Relaxed surfaces of NaGaSe2 (Pna21)

Miller indices refer to the conventional cell with roughly a = 7.0 Å, b = 9.1 Å, c = 6.9 Å. A slab's termination, or an adsorbate's site, needn't be the most stable one. Unless it was free, the lattice is the bulk crystal's, which may come from another functional.

A (010) slab (8 Ga, 8 Na and 16 Se atoms), relaxed in r2SCAN:
32
Lattice="6.6031 0 0 0 6.7353 0 0 0 32.2332" pbc="T T F"
Se 2.945 3.963 7.26
Na 6.595 3.811 7.643
Se 5.791 6.609 7.981
Ga 3.566 5.867 8.284
Se 2.472 0.315 9.989
Na 3.164 3.039 9.99
Ga 0.044 0.439 10.152
Se 6.081 2.785 10.389
Se 6.007 6.126 12.213
Ga 0.065 3.809 12.482
Na 3.122 6.332 12.656
Se 2.448 3.537 12.755
Se 5.749 3.211 14.629
Na 6.43 0.415 14.879
Ga 3.363 2.978 14.907
Se 2.718 0.67 15.267
Se 2.718 4.038 16.966
Ga 3.363 6.345 17.326
Na 6.43 3.783 17.354
Se 5.749 6.579 17.604
Se 2.448 0.17 19.478
Na 3.122 2.964 19.577
Ga 0.065 0.441 19.751
Se 6.007 2.759 20.02
Se 6.081 6.153 21.844
Ga 0.044 3.806 22.081
Se 2.472 3.682 22.244
Na 3.164 6.407 22.244
Ga 3.566 2.499 23.95
Se 5.791 3.242 24.252
Na 6.595 0.444 24.59
Se 2.945 0.595 24.973

A (010) slab (8 Ga, 8 Na and 16 Se atoms), relaxed in r2SCAN:
32
Lattice="6.6031 0 0 0 6.7353 0 0 0 32.1335" pbc="T T F"
Se 5.728 3.3 7.233
Na 6.389 0.463 7.525
Se 2.837 0.549 7.971
Ga 3.8 2.701 8.225
Se 2.701 3.964 9.88
Na 6.441 3.724 9.998
Ga 3.401 6.286 10.09
Se 5.789 6.545 10.315
Se 2.477 0.191 12.215
Ga 0.087 0.432 12.46
Na 3.172 2.973 12.508
Se 6.072 2.76 12.739
Se 6.037 6.122 14.527
Ga 0.054 3.8 14.825
Na 3.143 6.345 14.936
Se 2.432 3.559 15.175
Se 5.733 3.176 16.958
Na 6.445 0.39 17.197
Ga 3.355 2.935 17.308
Se 2.735 0.613 17.606
Se 2.771 3.976 19.395
Na 6.473 3.762 19.626
Ga 3.388 6.303 19.673
Se 5.778 6.544 19.918
Se 2.488 0.19 21.819
Ga 0.099 0.45 22.044
Na 3.139 3.011 22.136
Se 6.002 2.771 22.254
Ga 0.499 4.035 23.908
Se 6.138 6.186 24.163
Na 3.088 6.272 24.608
Se 2.427 3.436 24.901

A (120) slab (12 Ga, 12 Na and 24 Se atoms), relaxed in r2SCAN with the first 16 atoms held:
48
Lattice="6.6031 0 0 0 16.5354 0 0 0 24.824" pbc="T T F"
Se 2.485 2.301 11.316
Se 2.774 6.833 11.538
Na 6.478 10.639 11.627
Ga 0.101 2.353 11.693
Na 6.478 6.444 11.713
Se 2.485 14.395 11.749
Ga 0.101 14.767 11.674
Se 2.774 10.601 12.052
Se 6.076 0.298 12.772
Na 3.177 4.455 13.111
Ga 3.403 8.546 13.131
Ga 3.403 12.667 13.15
Se 5.787 13.04 13.075
Na 3.177 0.26 13.197
Se 6.076 4.066 13.286
Se 5.787 8.598 13.508
Se 2.53 13.255 7.262
Se 2.906 1.305 7.43
Na 0.133 4.838 7.671
Na 0.071 0.895 7.886
Se 2.687 8.932 7.911
Se 2.964 5.02 8.003
Ga 0.612 13.146 8.359
Ga 0.472 9.09 8.483
Se 5.991 11.137 8.82
Se 5.876 7.193 9.012
Na 3.114 15.516 9.003
Ga 3.343 2.851 9.103
Ga 3.394 7.011 9.225
Na 3.224 11.427 9.329
Se 6.019 14.921 9.361
Se 5.751 3.016 9.611
Se 2.449 7.883 15.213
Se 2.717 12.514 15.463
Na 6.526 16.007 15.495
Ga 0.093 3.888 15.599
Ga 0.041 8.048 15.721
Se 2.574 3.706 15.812
Na 6.416 11.918 15.821
Se 2.689 16.298 16.004
Ga 3.774 1.809 16.341
Ga 3.913 14.289 16.465
Se 6.266 5.879 16.821
Se 5.988 1.967 16.913
Na 3.372 10.004 16.938
Na 3.434 6.061 17.153
Se 6.207 9.594 17.394
Se 5.832 14.18 17.562

A (010) slab (12 Ga, 12 Na and 24 Se atoms), relaxed in r2SCAN with the first 18 atoms held:
48
Lattice="6.6031 0 0 0 6.7353 0 0 0 41.7232" pbc="T T F"
Se 2.485 3.535 15.134
Se 5.787 3.2 17
Na 6.478 0.405 17.213
Ga 3.403 2.94 17.277
Se 2.774 0.621 17.581
Se 2.774 3.988 19.347
Na 6.478 3.772 19.716
Ga 3.403 6.308 19.652
Se 5.787 6.568 19.929
Se 2.485 0.167 21.795
Na 3.177 2.963 22.007
Ga 0.101 0.427 22.072
Se 6.076 2.747 22.376
Se 6.076 6.115 24.142
Ga 0.101 3.795 24.446
Na 3.177 6.33 24.511
Se 2.485 3.535 24.723
Se 5.787 3.2 26.59
Se 5.773 3.286 7.238
Na 6.435 0.449 7.529
Se 2.875 0.538 7.964
Ga 3.84 2.689 8.22
Se 2.728 3.957 9.862
Na 6.469 3.716 10.014
Ga 3.436 6.274 10.084
Se 5.823 6.538 10.32
Se 2.51 0.174 12.208
Ga 0.122 0.419 12.469
Na 3.211 2.948 12.476
Se 6.102 2.743 12.761
Se 6.085 6.111 14.541
Ga 0.1 3.788 14.846
Na 3.185 6.323 14.924
Na 6.486 0.412 26.799
Ga 3.401 2.948 26.877
Se 2.784 0.625 27.182
Se 2.801 3.993 28.962
Na 6.512 3.788 29.247
Ga 3.423 6.316 29.254
Se 5.811 6.561 29.515
Se 2.521 0.197 31.403
Ga 0.134 0.461 31.639
Na 3.168 3.02 31.709
Se 6.03 2.778 31.861
Ga 0.539 4.047 33.503
Se 6.177 6.198 33.759
Na 3.133 6.286 34.194
Se 2.471 3.449 34.486

A (010) slab (12 Ga, 12 Na and 24 Se atoms), relaxed in r2SCAN with the first 18 atoms held:
48
Lattice="6.6031 0 0 0 6.7353 0 0 0 41.823" pbc="T T F"
Se 2.774 0.621 15.233
Se 2.774 3.988 17
Ga 3.403 6.308 17.304
Na 6.478 3.772 17.368
Se 5.787 6.568 17.581
Se 2.485 0.167 19.447
Ga 0.101 0.427 19.724
Na 3.177 2.963 19.66
Se 6.076 2.747 20.028
Se 6.076 6.115 21.795
Ga 0.101 3.795 22.099
Na 3.177 6.33 22.163
Se 2.485 3.535 22.376
Se 5.787 3.2 24.242
Na 6.478 0.405 24.455
Ga 3.403 2.94 24.519
Se 2.774 0.621 24.823
Se 2.774 3.988 26.59
Se 2.982 3.932 7.261
Na 0.028 3.785 7.645
Se 5.829 6.586 7.971
Ga 3.606 5.841 8.274
Se 2.511 0.297 9.974
Na 3.198 3.02 9.997
Ga 0.082 0.412 10.143
Se 6.118 2.758 10.391
Se 6.048 6.098 12.203
Ga 0.103 3.78 12.485
Na 3.166 6.29 12.627
Se 2.484 3.504 12.769
Se 5.788 3.198 14.638
Na 6.475 0.402 14.86
Ga 3.404 2.942 14.922
Ga 3.404 6.31 26.901
Na 6.475 3.77 26.963
Se 5.788 6.565 27.185
Se 2.484 0.136 29.054
Na 3.166 2.922 29.196
Ga 0.103 0.412 29.338
Se 6.048 2.73 29.619
Se 6.118 6.125 31.432
Ga 0.082 3.78 31.68
Se 2.511 3.664 31.849
Na 3.198 6.388 31.826
Ga 3.606 2.473 33.549
Se 5.829 3.218 33.852
Na 0.028 0.418 34.178
Se 2.982 0.565 34.562
